Relaxed structures from a DFT study of interstitial H in amorphous In-Ga-Zn oxide (In:Ga:Zn = 1:3:2)

They can include metastable forms and reference structures, such as a clean host or a free molecule. Learned potentials proposed many of the starting structures, and made any amorphous part.

A periodic cell (Ga36HIn12O96Zn24, charge -1), relaxed in r2SCAN:
169
Lattice="12.7676 0 0 0 12.7676 0 0 0 12.7676" pbc="T T T"
O 3.615 4.411 0.23
O 11.296 0.368 0.314
O 8.802 6.28 0.3
Ga 8.865 4.154 0.546
In 12.399 4.358 0.574
O 5.682 6.386 0.559
Ga 7.285 7.356 0.569
O 4.303 9.086 0.739
O 0.466 8.504 0.874
O 7.241 9.325 0.851
Zn 9.421 0.364 0.962
O 9.995 8.87 1.003
Ga 2.378 9.167 1.018
Ga 8.828 10.266 0.986
O 6.438 0.97 1.14
Ga 11.716 9.513 1.051
Ga 12.515 1.398 1.22
O 11.629 6.311 1.213
O 8.975 2.19 1.308
O 6.756 3.941 1.41
O 2.512 7.281 1.383
Zn 2.386 12.274 1.53
Ga 5.348 12.371 1.574
O 1.239 5.187 1.687
Zn 4.364 7.066 1.933
Ga 7.292 2.295 2.027
Ga 0.551 6.952 1.966
Zn 5.672 9.544 2
O 2.525 2.606 2.088
O 11.935 2.917 2.12
O 0.77 0.345 2.315
O 2.226 10.493 2.317
O 9.438 4.576 2.364
O 9.028 11.524 2.376
In 9.738 6.728 2.465
O 7.513 6.936 2.538
O 3.952 0.123 2.643
Ga 2.58 4.33 2.643
Zn 6.202 5.253 2.664
O 11.834 10.261 2.724
O 4.132 5.308 2.901
O 5.877 11.209 2.915
Ga 10.588 3.471 3.264
O 5.279 8.196 3.339
Zn 2.003 1.546 3.625
In 0.748 11.278 3.606
O 0.264 7.623 3.709
H 8.555 9.145 3.683
Zn 11.23 8.44 3.775
Zn 7.527 11.342 3.828
Zn 10.381 11.281 3.766
O 7.097 2.08 3.858
O 10.159 1.959 4.277
O 1.869 4.754 4.321
Ga 6.888 7.47 4.297
O 7.836 9.38 4.291
Ga 4.084 12.04 4.308
O 11.376 4.53 4.615
O 6.049 5.658 4.605
O 11.896 12.153 4.711
O 2.231 12.539 4.653
Zn 5.408 1.868 4.825
Zn 3.728 5.784 4.756
O 3.005 7.611 4.828
Ga 8.497 1.538 4.914
Ga 4.388 8.776 4.871
O 3.554 2.367 5.008
Ga 0.368 4.061 5.041
O 8.675 12.383 4.958
O 0.647 2.189 5.102
O 10.619 9.746 5.123
Ga 1.281 8.113 5.161
O 3.76 10.425 5.181
O 8.326 6.959 5.365
O 0.999 9.985 5.443
O 5.472 12.745 5.362
In 11.641 1.21 5.642
Zn 9.914 5.671 5.638
O 8.612 4.203 5.924
O 5.815 8.177 5.864
Ga 6.889 4.803 5.987
In 9.202 8.64 6.206
Zn 2.32 1.134 6.326
O 5.765 3.265 6.368
Ga 3.848 3.435 6.532
In 11.915 10.886 6.479
Ga 2.345 10.989 6.498
O 3.462 5.238 6.638
O 8.413 1.563 6.77
O 0.484 4.588 6.846
O 1.049 7.408 6.844
Ga 8.788 12.227 6.835
O 10.454 7.086 6.904
O 3.371 12.411 7.065
O 10.605 12.557 7.144
Ga 1.825 5.81 7.32
O 0.799 12.17 7.257
Ga 5.213 12.325 7.259
O 11.294 2.344 7.358
Zn 9.313 3.266 7.505
Ga 5.852 7.457 7.529
O 8.882 10.303 7.467
O 6.46 5.717 7.572
Zn 6.734 2.037 7.697
O 2.842 2.498 7.734
O 7.16 12.137 7.658
O 5.265 10.502 7.91
Ga 12.108 3.841 8.035
O 11.789 9.573 8.017
O 2.38 9.881 8.056
Zn 0.746 8.748 8.293
O 10.447 4.618 8.439
O 7.132 8.463 8.43
Ga 7.099 10.379 8.359
O 5.347 1.04 8.453
O 4.337 7.661 8.541
Zn 10.868 0.936 8.804
Ga 4.013 9.483 8.826
O 7.628 3.337 8.919
In 10.219 6.709 8.888
O 1.887 5.801 9.138
Zn 10.282 10.077 9.071
Ga 1.213 12.259 9.054
Ga 6.933 5.041 9.261
In 3.769 1.765 9.522
Zn 3.772 6.131 9.736
O 12.606 3.74 9.791
O 8.287 6.167 9.767
O 2.851 12.606 9.804
O 12.703 0.823 9.877
O 9.609 8.491 9.931
O 10.149 11.927 9.909
O 10.004 2.201 10.052
Ga 7.856 7.964 10.087
O 0.389 11.054 10.133
O 5.39 5.079 10.235
O 0.706 8.153 10.172
O 7.445 10.62 10.201
Zn 10.745 4.023 10.441
Ga 0.589 6.307 10.388
Ga 8.27 2.501 10.507
O 11.455 6.231 10.511
O 4.456 9.812 10.603
Ga 0.634 2.372 10.678
O 2.395 2.687 10.709
O 7.583 0.82 10.793
Ga 8.5 12.005 10.761
Ga 0.589 9.589 11.265
In 11.734 12.157 11.316
O 3.267 6.895 11.426
O 6.697 8.085 11.488
In 3.455 11.484 11.466
O 4.893 2.314 11.55
Zn 6.29 10.113 11.731
O 7.753 3.732 11.774
Zn 4.655 8.073 11.839
O 0.91 5.436 11.938
Zn 6.061 0.881 11.965
Zn 10.572 6.454 12.248
O 2.063 10.124 12.211
O 11.848 10.25 12.154
O 10.516 4.271 12.34
In 5.627 4.367 12.252
O 5.386 11.748 12.523
O 8.858 11.657 12.527
O 0.487 2.444 12.569
O 2.851 0.309 12.684
In 2.971 2.403 12.742
Ga 2.507 5.878 12.758

A periodic cell (Ga36HIn12O96Zn24, charge -1), relaxed in HSE06:
169
Lattice="12.7676 0 0 0 12.7676 0 0 0 12.7676" pbc="T T T"
O 3.613 4.405 0.223
O 11.305 0.376 0.294
O 8.807 6.283 0.303
Ga 8.875 4.14 0.54
In 12.405 4.36 0.571
O 5.691 6.384 0.558
Ga 7.291 7.352 0.566
O 4.304 9.068 0.763
O 7.264 9.31 0.842
O 0.47 8.502 0.882
Zn 9.437 0.36 0.96
O 10.019 8.886 0.999
Ga 2.38 9.166 1.031
Ga 8.84 10.263 0.98
O 6.402 0.991 1.146
Ga 11.733 9.521 1.063
Ga 12.514 1.405 1.209
O 11.642 6.3 1.211
O 8.955 2.184 1.293
O 6.743 3.939 1.406
O 2.507 7.276 1.376
Zn 2.385 12.292 1.548
Ga 5.357 12.362 1.578
O 1.246 5.184 1.672
Zn 4.363 7.074 1.929
Ga 7.281 2.299 2.021
Ga 0.555 6.947 1.964
Zn 5.702 9.529 2
O 2.542 2.601 2.079
O 11.923 2.92 2.104
O 0.758 0.354 2.312
O 2.201 10.499 2.312
O 9.441 4.569 2.352
O 9.063 11.52 2.366
In 9.733 6.716 2.454
O 7.514 6.936 2.54
Ga 2.589 4.327 2.621
O 3.963 0.083 2.654
Zn 6.206 5.259 2.661
O 11.856 10.26 2.735
O 4.129 5.313 2.903
O 5.932 11.201 2.876
Ga 10.593 3.48 3.263
O 5.286 8.195 3.347
Zn 1.969 1.568 3.627
In 0.751 11.288 3.613
O 0.274 7.615 3.71
H 8.566 9.11 3.682
Zn 11.24 8.429 3.775
Zn 7.563 11.324 3.805
Zn 10.405 11.265 3.764
O 7.096 2.083 3.852
O 10.149 1.977 4.281
O 1.858 4.74 4.294
Ga 6.888 7.461 4.303
O 7.857 9.374 4.284
Ga 4.054 12.057 4.337
O 11.372 4.54 4.609
O 6.068 5.656 4.603
O 2.214 12.559 4.65
Zn 3.67 5.79 4.743
O 11.903 12.162 4.722
Zn 5.403 1.873 4.824
O 3.002 7.63 4.833
Ga 8.49 1.535 4.908
Ga 4.392 8.781 4.868
O 3.543 2.364 5.02
Ga 0.358 4.071 5.035
O 8.673 12.39 4.954
O 0.613 2.204 5.085
O 10.635 9.743 5.13
Ga 1.279 8.123 5.162
O 3.751 10.425 5.175
O 8.326 6.984 5.376
O 1.002 9.993 5.446
O 5.45 12.756 5.367
In 11.624 1.221 5.63
Zn 9.896 5.686 5.654
O 5.807 8.177 5.866
O 8.598 4.223 5.954
Ga 6.875 4.805 5.996
In 9.215 8.649 6.2
Zn 2.34 1.122 6.329
O 5.75 3.27 6.369
Ga 3.837 3.434 6.535
In 11.92 10.902 6.479
Ga 2.343 10.969 6.52
O 3.429 5.228 6.626
O 8.401 1.565 6.759
O 0.476 4.587 6.842
O 1.044 7.41 6.839
Ga 8.784 12.228 6.823
O 10.435 7.099 6.928
O 3.375 12.391 7.056
O 10.597 12.559 7.137
O 11.295 2.338 7.35
Ga 1.806 5.812 7.324
O 0.811 12.154 7.276
Ga 5.215 12.321 7.26
Zn 9.306 3.264 7.515
Ga 5.853 7.464 7.53
O 8.877 10.3 7.455
O 6.441 5.72 7.577
O 7.16 12.131 7.642
Zn 6.724 2.043 7.695
O 2.855 2.486 7.741
O 5.269 10.505 7.92
Ga 12.104 3.832 8.029
O 11.801 9.608 8.017
O 2.392 9.864 8.064
Zn 0.741 8.751 8.299
O 10.455 4.62 8.433
O 7.123 8.471 8.435
Ga 7.103 10.382 8.356
O 5.342 1.033 8.45
O 4.348 7.667 8.551
Zn 10.875 0.935 8.804
Ga 4.024 9.483 8.837
O 7.608 3.339 8.925
In 10.202 6.696 8.896
O 1.873 5.814 9.137
Zn 10.273 10.069 9.059
Ga 1.215 12.255 9.069
Ga 6.919 5.042 9.261
In 3.768 1.747 9.521
Zn 3.769 6.137 9.739
O 12.606 3.712 9.778
O 8.272 6.169 9.756
O 2.857 12.596 9.811
O 12.704 0.813 9.888
O 9.6 8.482 9.92
O 10.155 11.926 9.923
O 9.982 2.215 10.022
Ga 7.849 7.963 10.082
O 5.39 5.077 10.248
O 0.694 8.16 10.183
O 7.453 10.634 10.191
O 0.405 11.058 10.156
Zn 10.756 4.014 10.437
Ga 0.585 6.319 10.394
Ga 8.258 2.505 10.506
O 11.454 6.231 10.502
O 4.456 9.822 10.611
Ga 0.636 2.364 10.682
O 2.397 2.653 10.713
O 7.589 0.823 10.804
Ga 8.506 12.011 10.764
Ga 0.604 9.593 11.28
In 11.737 12.146 11.315
O 3.272 6.888 11.432
O 4.893 2.315 11.546
O 6.697 8.091 11.483
In 3.456 11.486 11.478
Zn 6.294 10.12 11.714
O 7.755 3.732 11.778
O 0.908 5.439 11.934
Zn 4.651 8.076 11.85
Zn 6.063 0.884 11.973
O 2.085 10.111 12.215
O 11.879 10.264 12.174
O 10.524 4.27 12.338
In 5.625 4.369 12.257
Zn 10.582 6.447 12.254
O 5.381 11.747 12.525
O 8.852 11.656 12.527
O 0.482 2.451 12.566
O 2.86 0.308 12.691
In 2.988 2.396 12.735
Ga 2.504 5.873 12.755
